Relaxed structures from a DFT study of interstitial H in amorphous In-Ga-Zn oxide (In:Ga:Zn = 1:1:4)

They can include metastable forms and reference structures, such as a clean host or a free molecule. Learned potentials proposed many of the starting structures, and made any amorphous part.

A periodic cell (Ga12HIn12O84Zn48, charge +1), relaxed in r2SCAN:
157
Lattice="12.4251 0 0 0 12.4251 0 0 0 12.4251" pbc="T T T"
Zn 3.822 4.274 0.09
Zn 5.95 9.236 0.311
Zn 5.688 1.609 0.359
O 9.838 10.14 0.445
O 4.012 0.575 0.46
Zn 10.674 3.315 0.515
O 2.31 10.789 0.604
Zn 7.424 4.112 0.831
Ga 10.621 8.512 0.753
O 1.878 3.553 0.856
O 5.491 3.561 0.852
Ga 1.186 12.314 0.879
O 11.176 5.149 0.982
In 0.891 5.499 1.079
O 3.019 5.918 1.059
O 4.316 8.465 1.083
O 12.405 8.624 1.113
O 11.779 12.064 1.162
O 8.959 0.224 1.46
Zn 7.619 7.091 1.453
O 9.582 7.319 1.674
O 7.206 9.117 1.743
Zn 8.486 10.607 1.703
Ga 10.613 0.634 2.243
O 10.703 2.429 2.156
Zn 3.338 9.917 2.151
O 1.58 0.866 2.325
O 6.071 1.262 2.33
Zn 4.247 0.534 2.447
Ga 1.989 2.66 2.443
In 4.107 6.881 2.544
O 8.09 4.477 2.623
Zn 10.702 6.02 2.684
Zn 5.48 3.128 2.815
O 0.331 6.453 2.929
O 6.213 6.727 2.878
Zn 7.65 0.534 3.079
O 3.666 2.366 3.154
O 2.646 8.448 3.212
In 0.509 8.579 3.192
Zn 9.359 3.285 3.341
O 3.712 11.385 3.434
Zn 6.578 8.602 3.509
O 8.311 11.178 3.488
O 1.078 3.711 3.606
O 0.677 10.621 3.624
O 10.869 0.339 4.019
O 10.953 8.912 3.983
Zn 1.806 12.103 3.953
Zn 7.177 5.365 4.071
Zn 1.435 5.477 4.297
O 8.136 1.883 4.389
O 3.345 6.084 4.361
O 9.78 6.153 4.36
O 5.772 3.954 4.537
In 11.303 10.873 4.687
Zn 0.039 2.626 4.804
O 10.644 3.304 4.842
Ga 9.761 7.884 4.95
O 5.215 8.94 4.862
Zn 3.19 2.276 5.034
O 7.999 8.613 4.987
Zn 4.763 10.877 5.033
O 1.55 1.191 5.143
Ga 8.055 10.537 5.135
Zn 9.814 1.478 5.241
In 3.237 8.137 5.233
Zn 6.568 2.323 5.487
Zn 10.814 5.082 5.608
O 6.54 11.508 5.603
In 4.659 5.141 5.923
O 0.278 5.81 5.933
O 1.347 8.653 5.896
O 4.792 1.598 6.037
O 6.873 5.93 6.022
O 9.614 10.684 6.117
O 2.906 3.906 6.192
O 12.389 11.562 6.423
O 3.401 10.914 6.584
O 4.349 7.133 6.659
Zn 12.413 7.622 6.745
In 6.4 7.888 6.654
O 10.439 7.855 6.693
Zn 1.471 10.39 6.729
O 0.187 2.927 6.862
O 10.284 1.216 7.042
Zn 4.279 0.16 7.229
In 0.862 0.971 7.167
O 7.379 2.936 7.188
Zn 7.912 4.843 7.287
O 9.84 4.947 7.33
In 1.316 4.672 7.381
Zn 10.725 11.837 7.444
Zn 3.966 2.728 7.535
Zn 6.859 11.417 7.463
Zn 9.261 9.172 7.68
O 7.254 9.508 7.664
Zn 10.928 3.29 7.805
O 2.745 1.247 8.048
Zn 8.647 1.739 7.971
O 4.774 4.424 8.087
Zn 4.016 7.092 8.555
O 7.961 0.059 8.695
O 2.422 5.953 8.745
In 10.473 6.44 8.693
Zn 3.344 10.67 8.694
O 5.32 11.378 8.7
Zn 6.252 3.296 8.822
O 12.168 4.778 8.791
O 5.952 7.367 8.821
O 12.239 7.714 8.801
O 1.308 10.523 8.752
O 10.361 10.51 8.827
O 12.404 0.569 9.067
O 5.187 1.765 9.117
O 8.912 7.738 9.062
O 9.829 2.593 9.296
O 3.847 8.918 9.328
Zn 12.064 9.57 9.306
O 7.446 4.676 9.429
Zn 3.606 4.682 9.702
In 6.027 9.428 9.656
Ga 9.082 11.505 9.777
Zn 6.207 0.287 9.887
Zn 3.444 1.465 9.952
Zn 1.228 6.97 9.974
H 3.195 8.778 10.109
Ga 1.061 11.902 10.111
Zn 11.192 1.558 10.178
O 2.993 11.96 10.276
Zn 8.875 3.829 10.427
O 8.003 10.238 10.447
O 10.227 5.295 10.535
In 6.534 6.202 10.536
Ga 11.963 4.651 10.61
Ga 8.691 8.537 10.711
O 3.046 3.174 10.791
O 10.017 0.101 11.047
O 4.525 5.781 11.109
O 2.217 8.235 11.093
O 12.361 10.576 11.091
O 6.904 8.149 11.29
O 11.912 2.97 11.371
O 0.795 5.692 11.405
O 6.865 0.903 11.502
O 10.221 7.898 11.473
O 5.184 10.438 11.471
O 1.036 0.657 11.648
Zn 1.409 2.556 11.686
Ga 3.778 11.484 11.911
Zn 3.534 7.243 12.072
Ga 10.982 11.334 12.117
Zn 8.572 1.151 12.243
O 8.828 3.091 12.232
Zn 1.143 9.334 12.192
O 7.734 5.83 12.344
Zn 9.74 6.072 12.276

A periodic cell (Ga12HIn12O84Zn48, charge +1), relaxed in HSE06:
157
Lattice="12.4251 0 0 0 12.4251 0 0 0 12.4251" pbc="T T T"
Zn 3.834 4.286 0.088
Zn 5.938 9.205 0.295
Zn 5.673 1.615 0.369
O 4.012 0.559 0.463
Zn 10.682 3.311 0.531
O 9.865 10.154 0.478
O 2.312 10.794 0.606
Ga 10.618 8.514 0.74
Zn 7.432 4.116 0.832
O 1.872 3.557 0.865
O 5.493 3.573 0.852
Ga 1.199 12.323 0.873
O 11.195 5.142 0.977
In 0.9 5.491 1.065
O 3.023 5.918 1.067
O 4.304 8.466 1.093
O 12.4 8.639 1.093
O 11.79 12.089 1.151
O 8.942 0.204 1.478
Zn 7.625 7.069 1.453
O 9.602 7.307 1.656
O 7.219 9.057 1.689
Zn 8.462 10.592 1.685
Ga 10.6 0.619 2.233
O 10.684 2.41 2.167
Zn 3.337 9.928 2.171
O 1.578 0.872 2.322
O 6.052 1.287 2.33
Zn 4.246 0.539 2.45
Ga 1.979 2.664 2.448
In 4.106 6.89 2.541
O 8.075 4.472 2.635
Zn 10.738 6.043 2.674
Zn 5.46 3.137 2.815
O 0.358 6.468 2.898
O 6.196 6.741 2.885
Zn 7.62 0.537 3.081
In 0.515 8.591 3.143
O 3.649 2.37 3.157
O 2.639 8.449 3.215
Zn 9.337 3.268 3.351
O 7.984 11.097 3.429
Zn 6.595 8.636 3.489
O 3.721 11.395 3.45
O 1.082 3.724 3.606
O 0.705 10.613 3.639
O 10.752 0.243 3.995
O 10.982 8.917 3.975
Zn 1.82 12.118 3.952
Zn 7.141 5.374 4.065
Zn 1.441 5.494 4.287
O 9.818 6.176 4.349
O 8.128 1.869 4.394
O 3.352 6.101 4.352
O 5.752 3.963 4.546
In 11.351 10.854 4.7
Zn 0.054 2.678 4.835
O 10.642 3.3 4.85
Ga 9.773 7.902 4.938
O 5.215 8.955 4.857
Zn 3.182 2.283 5.037
O 8.012 8.621 4.978
Ga 8.036 10.551 5.128
Zn 4.778 10.893 5.064
O 1.533 1.202 5.152
Zn 9.822 1.466 5.229
In 3.251 8.136 5.22
Zn 6.566 2.337 5.497
Zn 10.799 5.091 5.607
O 6.545 11.52 5.673
In 4.652 5.145 5.921
O 0.284 5.814 5.93
O 4.781 1.622 6.042
O 6.875 5.929 6.032
O 1.406 8.657 5.957
O 9.616 10.698 6.059
O 2.891 3.935 6.188
O 12.407 11.566 6.427
O 4.363 7.13 6.638
In 6.403 7.879 6.641
O 3.423 10.972 6.623
Zn 0.004 7.63 6.738
O 10.459 7.878 6.673
Zn 1.506 10.406 6.751
O 0.195 2.938 6.884
O 10.284 1.214 7.034
In 0.859 0.983 7.176
O 7.398 2.933 7.193
Zn 4.313 0.205 7.284
Zn 7.914 4.845 7.308
O 9.846 4.964 7.338
In 1.306 4.69 7.38
Zn 10.712 11.828 7.407
Zn 3.929 2.748 7.518
Zn 6.887 11.379 7.513
Zn 9.267 9.151 7.672
O 7.271 9.469 7.658
Zn 10.928 3.304 7.811
Zn 8.661 1.728 7.981
O 2.728 1.276 8.056
O 4.762 4.414 8.086
Zn 4.01 7.099 8.529
O 7.985 0.052 8.718
O 2.423 5.947 8.736
In 10.495 6.435 8.701
Zn 3.36 10.67 8.708
O 5.349 11.339 8.74
Zn 6.235 3.272 8.79
O 12.175 4.791 8.8
O 5.946 7.363 8.813
O 12.235 7.716 8.802
O 1.313 10.534 8.765
O 10.358 10.511 8.802
O 12.419 0.582 9.072
O 5.19 1.713 9.082
O 8.929 7.71 9.051
O 9.84 2.598 9.297
O 3.84 8.907 9.329
Zn 12.069 9.582 9.296
O 7.421 4.648 9.449
Zn 3.602 4.689 9.708
In 6.019 9.406 9.658
Ga 9.098 11.483 9.786
Zn 6.228 0.273 9.903
Zn 3.452 1.472 9.945
Zn 1.227 6.961 9.969
H 3.191 8.763 10.101
Ga 1.07 11.912 10.11
Zn 11.191 1.552 10.184
O 3 11.964 10.279
Zn 8.88 3.83 10.433
O 8.014 10.216 10.437
O 10.233 5.296 10.535
In 6.522 6.187 10.523
Ga 11.96 4.645 10.616
Ga 8.678 8.51 10.686
O 3.057 3.174 10.796
O 10.021 0.085 11.054
O 4.525 5.787 11.105
O 2.212 8.226 11.09
O 12.364 10.588 11.087
O 6.894 8.129 11.254
O 11.918 2.969 11.373
O 0.793 5.685 11.403
O 6.858 0.916 11.517
O 10.203 7.908 11.47
O 5.176 10.423 11.474
O 1.058 0.661 11.647
Zn 1.416 2.564 11.69
Ga 3.78 11.478 11.909
Zn 3.526 7.244 12.079
Ga 10.996 11.334 12.123
O 8.839 3.082 12.238
Zn 1.15 9.346 12.176
Zn 8.564 1.142 12.258
O 7.734 5.827 12.33
Zn 9.745 6.073 12.277

A periodic cell (Ga12HIn12O84Zn48, charge +1), relaxed in r2SCAN:
157
Lattice="12.4251 0 0 0 12.4251 0 0 0 12.4251" pbc="T T T"
Zn 3.835 4.273 0.102
Zn 5.932 9.358 0.249
Zn 5.766 1.549 0.343
O 4.088 0.529 0.436
O 9.741 10.179 0.43
Zn 10.675 3.342 0.496
O 2.28 10.778 0.605
O 5.506 3.486 0.841
Zn 7.457 3.969 0.814
Ga 10.556 8.566 0.77
O 1.941 3.566 0.863
Ga 1.155 12.301 0.903
O 11.187 5.195 0.958
O 3.01 5.983 1.045
O 4.316 8.478 1.046
In 0.914 5.508 1.076
O 12.345 8.641 1.142
Zn 7.582 6.979 1.22
O 11.746 12.082 1.2
O 9.008 0.356 1.484
O 9.49 7.364 1.656
Zn 8.452 10.828 1.707
O 6.82 9.9 1.854
Zn 3.37 9.914 2.124
O 10.738 2.515 2.163
Ga 10.665 0.72 2.309
O 1.614 0.874 2.312
O 6.151 1.219 2.339
Zn 4.31 0.526 2.425
Ga 2.046 2.661 2.458
In 4.103 6.932 2.539
O 8.044 4.408 2.609
Zn 10.706 6.073 2.645
O 6.281 6.801 2.721
Zn 5.545 3.089 2.824
O 0.341 6.464 2.922
Zn 7.747 0.551 3.132
O 3.721 2.338 3.169
O 2.65 8.477 3.229
In 0.517 8.6 3.218
Zn 6.6 8.692 3.28
Zn 9.381 3.331 3.373
O 3.721 11.39 3.363
O 8.931 11.307 3.546
O 1.096 3.686 3.611
O 0.646 10.655 3.582
Zn 1.844 12.07 3.949
Zn 7.186 5.393 4.013
O 11.002 8.927 4.047
O 11.138 0.56 4.085
Zn 1.439 5.466 4.28
O 9.821 6.151 4.336
O 3.359 6.107 4.362
O 8.159 1.879 4.461
O 5.804 3.945 4.548
Zn 0.015 2.508 4.712
O 5.228 8.902 4.7
In 11.28 10.964 4.655
O 8.042 8.652 4.801
O 10.65 3.334 4.85
Ga 9.793 7.876 4.937
Zn 4.833 10.878 4.89
Ga 8.214 10.547 5.011
O 1.612 1.14 5.147
Zn 3.261 2.183 5.065
Zn 9.852 1.521 5.289
In 3.246 8.181 5.266
O 6.655 11.467 5.376
Zn 6.557 2.293 5.534
Zn 10.87 5.091 5.602
In 4.665 5.117 5.91
O 0.316 5.813 5.936
O 6.966 5.978 5.943
O 1.355 8.635 5.956
O 4.826 1.454 6.097
O 2.965 3.832 6.2
O 9.642 10.652 6.178
In 6.442 7.984 6.294
O 3.421 10.736 6.34
O 12.414 11.526 6.457
O 4.498 7.126 6.614
O 10.383 7.829 6.718
O 0.199 2.911 6.8
Zn 12.394 7.614 6.761
Zn 1.508 10.368 6.843
In 0.853 0.967 7.147
O 10.328 1.188 7.071
O 7.38 2.965 7.218
Zn 7.949 4.869 7.236
In 1.375 4.63 7.342
O 9.879 4.957 7.324
Zn 6.921 11.513 7.266
Zn 4.098 12.333 7.285
O 7.183 9.493 7.516
Zn 10.755 11.798 7.498
Zn 4.086 2.63 7.558
H 3.81 9.779 7.577
Zn 9.193 9.166 7.695
Zn 10.991 3.315 7.813
O 2.754 1.174 8.044
Zn 8.695 1.78 7.959
O 4.774 4.456 8.058
O 3.945 9.206 8.397
Zn 4.065 7.144 8.5
O 5.447 11.589 8.545
O 8.012 0.067 8.621
O 2.478 6.016 8.706
In 10.398 6.478 8.686
O 12.269 4.72 8.772
O 12.185 7.686 8.819
O 1.159 10.422 8.841
Zn 6.275 3.436 8.851
O 10.271 10.48 8.882
O 12.367 0.573 9.063
O 8.819 7.76 9.126
O 5.168 1.958 9.273
O 9.838 2.653 9.29
O 5.74 7.572 9.338
O 7.476 4.817 9.397
Zn 11.904 9.511 9.414
In 5.924 9.657 9.388
Zn 3.611 4.684 9.691
Zn 6.273 0.463 9.758
Zn 2.784 9.815 9.768
Ga 8.981 11.473 9.804
Zn 3.394 1.42 9.935
Zn 1.238 6.966 9.918
Ga 0.979 11.915 10.132
Zn 11.16 1.582 10.179
O 2.9 11.865 10.295
Zn 8.875 3.913 10.411
O 7.835 10.185 10.395
O 10.299 5.321 10.49
Ga 12.03 4.661 10.575
O 2.971 3.16 10.728
In 6.54 6.236 10.683
Ga 8.637 8.548 10.798
O 9.977 0.081 11.027
O 2.24 8.357 10.985
O 4.514 5.708 11.181
O 12.308 10.581 11.151
O 4.891 10.192 11.255
O 11.921 2.996 11.371
O 0.823 5.747 11.395
O 6.884 0.693 11.508
O 10.26 7.963 11.459
O 0.995 0.662 11.674
Zn 1.405 2.556 11.706
O 7.175 8.023 11.882
Ga 3.75 11.472 11.909
Zn 3.558 7.288 12.013
Zn 8.583 1.132 12.198
O 8.869 3.035 12.165
O 7.86 5.587 12.24
Zn 9.822 6.11 12.217
Zn 1.091 9.315 12.234
Ga 10.936 11.364 12.156

A periodic cell (Ga12HIn12O84Zn48, charge +1), relaxed in r2SCAN:
157
Lattice="12.4251 0 0 0 12.4251 0 0 0 12.4251" pbc="T T T"
Zn 5.771 1.556 0.335
Zn 3.935 4.424 0.326
Zn 5.934 9.371 0.253
O 4.084 0.551 0.423
O 9.734 10.176 0.434
Zn 10.678 3.338 0.503
O 2.277 10.798 0.593
O 2.088 3.563 0.761
Zn 7.495 3.961 0.838
Ga 10.559 8.57 0.785
O 5.544 3.492 0.879
Ga 1.145 12.32 0.867
O 11.201 5.185 0.992
In 0.924 5.474 1.118
O 3.006 6.036 1.138
O 4.316 8.498 1.058
Zn 7.591 6.976 1.234
O 12.343 8.665 1.166
O 11.743 12.085 1.186
O 9.003 0.358 1.478
O 9.501 7.355 1.667
Zn 8.446 10.838 1.701
O 6.808 9.929 1.861
Zn 3.347 9.943 2.116
O 10.737 2.512 2.17
Ga 10.663 0.716 2.3
O 1.608 0.908 2.264
O 6.169 1.213 2.333
Zn 4.324 0.535 2.41
Ga 2.097 2.677 2.392
O 8.027 4.385 2.645
In 4.118 7.011 2.615
Zn 10.731 6.085 2.67
O 6.294 6.8 2.732
Zn 5.596 3.072 2.863
O 0.347 6.489 2.942
Zn 7.764 0.557 3.143
O 3.74 2.349 3.157
In 0.525 8.613 3.248
O 2.659 8.53 3.268
Zn 6.65 8.691 3.265
Zn 9.395 3.335 3.382
O 3.709 11.42 3.357
O 1.096 3.759 3.459
O 8.928 11.303 3.544
O 0.634 10.675 3.571
Zn 1.809 12.112 3.905
Zn 7.181 5.391 4.04
O 11.125 0.546 4.071
O 10.996 8.928 4.052
Zn 1.452 5.489 4.302
O 3.355 6.146 4.407
O 9.827 6.146 4.351
O 8.17 1.88 4.48
O 5.798 3.948 4.581
In 11.265 10.963 4.647
Zn 0.058 2.581 4.65
O 5.243 8.878 4.657
O 10.687 3.342 4.838
O 8.054 8.647 4.802
Zn 4.855 10.854 4.828
Ga 9.804 7.871 4.954
Ga 8.221 10.542 5.011
O 1.57 1.204 5.079
Zn 3.269 2.178 5.052
Zn 9.885 1.529 5.284
In 3.245 8.257 5.321
O 6.652 11.441 5.378
Zn 6.565 2.292 5.551
Zn 10.874 5.092 5.626
In 4.642 5.13 5.932
O 1.303 8.63 5.931
O 0.327 5.79 5.96
O 6.963 5.976 5.959
O 4.833 1.435 6.069
O 2.948 3.821 6.194
O 9.636 10.645 6.187
In 6.446 7.986 6.269
O 3.422 10.607 6.285
O 12.405 11.532 6.438
O 4.507 7.155 6.635
O 10.38 7.815 6.736
O 0.193 2.93 6.806
Zn 12.394 7.586 6.788
Zn 1.477 10.355 6.837
In 0.814 0.977 7.097
O 10.327 1.185 7.072
O 7.364 2.951 7.248
Zn 4.119 12.257 7.185
Zn 7.927 4.858 7.26
O 9.856 4.943 7.332
Zn 6.933 11.485 7.269
In 1.383 4.614 7.398
Zn 4.062 2.603 7.542
O 7.174 9.466 7.533
Zn 10.753 11.792 7.508
H 3.807 9.74 7.592
Zn 9.187 9.144 7.711
Zn 10.985 3.314 7.824
O 2.751 1.047 7.888
Zn 8.696 1.771 7.968
O 4.748 4.453 8.058
O 3.937 9.192 8.425
Zn 4.067 7.124 8.52
O 5.432 11.573 8.519
O 7.998 0.058 8.623
O 2.468 6.031 8.723
In 10.401 6.45 8.707
O 12.23 4.758 8.782
O 12.179 7.674 8.839
O 1.13 10.396 8.827
Zn 6.23 3.426 8.861
O 10.256 10.47 8.886
O 12.343 0.555 9.035
O 8.816 7.735 9.144
O 5.1 1.953 9.283
O 9.839 2.644 9.3
O 7.445 4.793 9.428
O 5.69 7.567 9.44
Zn 11.876 9.488 9.427
In 5.91 9.65 9.401
Zn 6.234 0.467 9.735
Zn 3.57 4.653 9.726
Zn 3.287 1.346 9.785
Zn 2.749 9.797 9.767
Ga 8.964 11.464 9.806
Zn 1.229 6.956 9.946
Ga 0.946 11.896 10.108
Zn 11.175 1.58 10.185
O 2.579 3.086 10.207
O 2.872 11.834 10.277
Zn 8.873 3.904 10.419
O 7.827 10.169 10.401
O 10.297 5.306 10.523
Ga 12.04 4.651 10.591
In 6.526 6.212 10.726
Ga 8.631 8.532 10.812
O 9.969 0.073 11.022
O 2.232 8.355 11.01
O 12.294 10.569 11.148
O 4.476 5.652 11.233
O 4.905 10.224 11.266
O 11.912 2.991 11.392
O 0.821 5.741 11.432
O 6.878 0.727 11.473
O 10.263 7.964 11.472
O 0.976 0.661 11.638
Zn 1.429 2.56 11.633
O 7.177 8.018 11.913
Ga 3.744 11.495 11.892
Zn 3.544 7.303 12.049
Zn 8.579 1.125 12.185
O 8.873 3.026 12.175
Zn 9.84 6.109 12.241
Zn 1.081 9.322 12.25
Ga 10.925 11.357 12.152
O 7.866 5.583 12.263

A periodic cell (Ga12HIn12O84Zn48, charge +1), relaxed in r2SCAN:
157
Lattice="12.4251 0 0 0 12.4251 0 0 0 12.4251" pbc="T T T"
Zn 5.777 1.56 0.341
Zn 3.992 4.441 0.327
Zn 5.913 9.368 0.258
O 9.712 10.177 0.446
O 4.097 0.55 0.451
Zn 10.708 3.317 0.552
O 2.209 3.512 0.636
O 2.271 10.817 0.586
Ga 10.556 8.579 0.817
Ga 1.129 12.333 0.838
O 5.576 3.488 0.901
Zn 7.515 3.961 0.867
O 11.204 5.161 1.044
O 4.298 8.496 1.062
In 0.947 5.38 1.22
O 3.025 6.006 1.176
Zn 7.586 6.978 1.244
O 12.332 8.712 1.202
O 11.732 12.073 1.163
O 8.982 0.375 1.477
O 9.503 7.347 1.689
Zn 8.419 10.85 1.7
O 6.783 9.941 1.872
Zn 3.326 9.951 2.114
O 1.547 0.944 2.238
O 10.847 2.476 2.229
Ga 10.637 0.669 2.281
O 6.197 1.213 2.346
Ga 2.196 2.664 2.274
Zn 4.386 0.501 2.431
In 4.122 7.021 2.636
O 8.06 4.396 2.667
Zn 10.748 6.096 2.711
O 6.301 6.801 2.747
Zn 5.612 3.068 2.879
O 0.349 6.506 2.988
Zn 7.775 0.558 3.187
O 3.76 2.324 3.155
O 1.113 3.843 3.19
O 2.666 8.544 3.282
In 0.53 8.62 3.28
Zn 6.661 8.693 3.274
Zn 9.415 3.343 3.401
O 3.692 11.428 3.369
O 8.935 11.308 3.541
O 0.639 10.691 3.588
Zn 1.796 12.15 3.884
O 11.126 0.547 4.055
Zn 12.379 2.46 4.136
Zn 7.195 5.397 4.057
O 10.992 8.931 4.069
Zn 1.45 5.462 4.335
O 9.859 6.128 4.401
O 3.349 6.153 4.417
O 8.198 1.902 4.499
O 5.804 3.96 4.582
O 5.251 8.874 4.66
In 11.273 10.962 4.67
O 10.764 3.332 4.804
O 8.067 8.642 4.811
Zn 4.863 10.844 4.823
O 1.469 1.308 4.98
Zn 3.217 2.204 5.041
Ga 9.82 7.858 4.985
Ga 8.239 10.536 5.015
Zn 9.916 1.556 5.314
In 3.241 8.273 5.339
O 6.664 11.441 5.365
Zn 6.564 2.308 5.559
Zn 10.93 5.05 5.665
In 4.632 5.14 5.931
O 1.29 8.647 5.931
O 4.813 1.449 6.036
O 0.358 5.785 5.996
O 6.969 5.979 5.975
O 2.918 3.847 6.171
O 9.649 10.658 6.193
In 6.45 7.988 6.278
O 3.43 10.589 6.279
O 12.422 11.559 6.431
O 4.507 7.166 6.646
Zn 12.409 7.586 6.815
O 10.391 7.827 6.765
Zn 1.483 10.376 6.842
In 0.747 1.052 7.029
O 0.176 2.995 7.026
O 10.338 1.175 7.085
Zn 4.118 12.26 7.154
O 7.371 2.952 7.254
Zn 7.936 4.863 7.279
Zn 6.939 11.49 7.26
O 9.863 4.954 7.356
Zn 4.03 2.61 7.51
In 1.39 4.622 7.482
O 7.182 9.472 7.538
Zn 10.785 11.794 7.542
H 3.811 9.747 7.604
Zn 9.189 9.138 7.73
O 2.711 1.027 7.798
Zn 8.715 1.778 7.972
Zn 10.986 3.383 7.956
O 4.736 4.449 8.038
O 3.94 9.204 8.44
Zn 4.07 7.14 8.533
O 5.429 11.583 8.498
O 7.99 0.068 8.62
In 10.423 6.458 8.749
Zn 6.214 3.421 8.848
O 2.478 6.052 8.759
O 1.139 10.396 8.826
O 12.212 4.912 8.867
O 12.193 7.702 8.862
O 10.249 10.469 8.895
O 12.311 0.531 9.018
O 8.82 7.731 9.172
O 5.061 1.957 9.264
O 9.818 2.64 9.347
O 5.699 7.577 9.444
Zn 11.878 9.499 9.435
In 5.911 9.665 9.405
O 7.431 4.773 9.452
Zn 6.216 0.486 9.715
Zn 3.236 1.341 9.696
Zn 3.582 4.653 9.729
Zn 2.742 9.787 9.783
Ga 8.952 11.469 9.801
O 2.485 3.101 10.016
Zn 1.21 6.937 9.987
Ga 0.941 11.896 10.083
Zn 11.19 1.577 10.193
O 2.872 11.853 10.265
O 7.823 10.173 10.41
Zn 8.858 3.908 10.472
O 10.267 5.312 10.582
Ga 12.022 4.693 10.674
In 6.534 6.221 10.729
Ga 8.635 8.539 10.835
O 9.957 0.068 11.024
O 2.223 8.355 11.03
O 12.296 10.567 11.146
O 4.48 5.651 11.229
O 4.901 10.241 11.269
O 6.871 0.768 11.449
O 11.918 2.998 11.407
Zn 1.449 2.568 11.533
O 0.823 5.753 11.523
O 10.263 7.967 11.505
O 0.967 0.671 11.607
O 7.175 8.024 11.933
Ga 3.739 11.518 11.885
Zn 3.507 7.282 12.077
Ga 10.911 11.335 12.135
Zn 8.576 1.126 12.166
O 8.905 3.022 12.231
O 7.853 5.579 12.28
Zn 9.84 6.11 12.301
Zn 1.071 9.318 12.267

A periodic cell (Ga12HIn12O84Zn48, charge +1), relaxed in HSE06:
157
Lattice="12.4251 0 0 0 12.4251 0 0 0 12.4251" pbc="T T T"
Zn 3.841 4.273 0.107
Zn 5.905 9.335 0.235
O 4.09 0.511 0.446
Zn 5.759 1.542 0.358
O 9.744 10.19 0.421
Zn 10.673 3.341 0.516
O 2.27 10.786 0.61
Ga 10.544 8.578 0.75
O 5.507 3.485 0.849
Zn 7.46 3.983 0.827
O 1.93 3.568 0.877
Ga 1.15 12.31 0.9
O 11.194 5.194 0.956
In 0.915 5.497 1.07
O 3.004 5.979 1.054
O 4.289 8.477 1.053
O 12.328 8.665 1.128
Zn 7.576 7.001 1.214
O 11.745 12.093 1.192
O 8.998 0.349 1.47
O 9.493 7.372 1.64
Zn 8.428 10.824 1.68
O 6.82 9.854 1.824
Zn 3.35 9.918 2.144
O 10.715 2.494 2.176
Ga 10.642 0.7 2.307
O 1.611 0.878 2.308
Zn 4.3 0.529 2.432
O 6.137 1.223 2.353
Ga 2.037 2.662 2.466
In 4.086 6.939 2.533
O 8.027 4.396 2.633
Zn 10.72 6.102 2.633
O 6.256 6.809 2.711
Zn 5.528 3.086 2.83
O 0.356 6.482 2.894
Zn 7.731 0.554 3.141
O 3.705 2.339 3.179
O 2.633 8.472 3.238
In 0.509 8.612 3.176
Zn 6.585 8.696 3.284
Zn 9.364 3.308 3.389
O 3.719 11.394 3.376
O 8.831 11.31 3.52
O 1.102 3.706 3.607
O 0.666 10.642 3.606
Zn 1.84 12.09 3.949
Zn 7.145 5.399 4.006
O 11.087 0.492 4.072
O 11.021 8.935 4.051
Zn 1.436 5.488 4.273
O 9.852 6.177 4.328
O 3.362 6.117 4.357
O 8.159 1.878 4.474
O 5.777 3.956 4.561
O 5.212 8.898 4.705
In 11.319 10.945 4.683
Zn 0.04 2.575 4.758
O 8.044 8.655 4.8
O 10.656 3.333 4.865
Ga 9.8 7.893 4.935
Zn 4.82 10.876 4.914
Ga 8.205 10.55 5.008
Zn 3.255 2.193 5.079
O 1.591 1.161 5.156
Zn 9.87 1.507 5.279
In 3.242 8.16 5.262
O 6.646 11.444 5.413
Zn 6.561 2.317 5.548
Zn 10.854 5.105 5.604
In 4.649 5.118 5.918
O 0.32 5.812 5.939
O 6.968 5.989 5.944
O 1.4 8.624 6.02
O 4.822 1.474 6.108
O 9.651 10.65 6.148
O 2.951 3.853 6.213
In 6.439 7.984 6.272
O 3.43 10.771 6.37
O 0.006 11.533 6.473
O 4.506 7.12 6.604
O 10.392 7.84 6.71
O 0.207 2.92 6.831
Zn 12.399 7.614 6.763
Zn 1.53 10.37 6.867
O 10.323 1.186 7.069
In 0.851 0.977 7.157
O 7.394 2.976 7.23
Zn 7.949 4.884 7.249
O 9.882 4.983 7.337
Zn 6.927 11.482 7.294
Zn 4.11 12.355 7.315
In 1.367 4.647 7.35
O 7.176 9.459 7.518
Zn 10.747 11.796 7.48
Zn 4.075 2.638 7.562
H 3.815 9.795 7.584
Zn 9.19 9.155 7.691
Zn 10.992 3.34 7.826
O 2.743 1.188 8.049
Zn 8.705 1.779 7.967
O 4.764 4.46 8.057
O 3.945 9.213 8.392
Zn 4.065 7.154 8.484
O 8.018 0.066 8.628
O 5.456 11.576 8.567
O 2.478 6.015 8.708
In 10.404 6.487 8.699
Zn 6.265 3.44 8.836
O 12.279 4.73 8.787
O 12.175 7.69 8.826
O 1.163 10.427 8.86
O 10.263 10.482 8.869
O 12.381 0.586 9.069
O 8.823 7.749 9.119
O 5.165 1.955 9.271
O 9.845 2.663 9.291
O 7.457 4.815 9.421
O 5.712 7.578 9.381
Zn 11.903 9.524 9.409
In 5.916 9.647 9.392
Zn 3.607 4.692 9.702
Zn 6.279 0.468 9.762
Zn 2.793 9.816 9.774
Ga 8.98 11.466 9.803
Zn 3.391 1.432 9.935
Zn 1.231 6.96 9.919
Ga 0.98 11.921 10.135
Zn 11.161 1.585 10.18
O 2.895 11.872 10.305
Zn 8.88 3.923 10.417
O 7.833 10.176 10.377
O 10.3 5.331 10.491
Ga 12.021 4.663 10.585
O 2.967 3.165 10.737
In 6.526 6.229 10.693
Ga 8.621 8.538 10.781
O 9.976 0.076 11.018
O 2.229 8.356 10.987
O 4.513 5.706 11.191
O 12.301 10.595 11.15
O 4.868 10.189 11.251
O 11.918 3.002 11.376
O 0.814 5.746 11.402
O 6.882 0.712 11.511
O 10.239 7.968 11.452
O 1.003 0.668 11.677
Zn 1.4 2.566 11.714
O 7.165 8.016 11.862
Ga 3.738 11.47 11.912
Zn 3.542 7.283 12.017
Zn 8.583 1.141 12.191
O 8.87 3.045 12.171
O 7.849 5.598 12.249
Zn 9.815 6.113 12.221
Zn 1.085 9.333 12.224
Ga 10.933 11.375 12.155
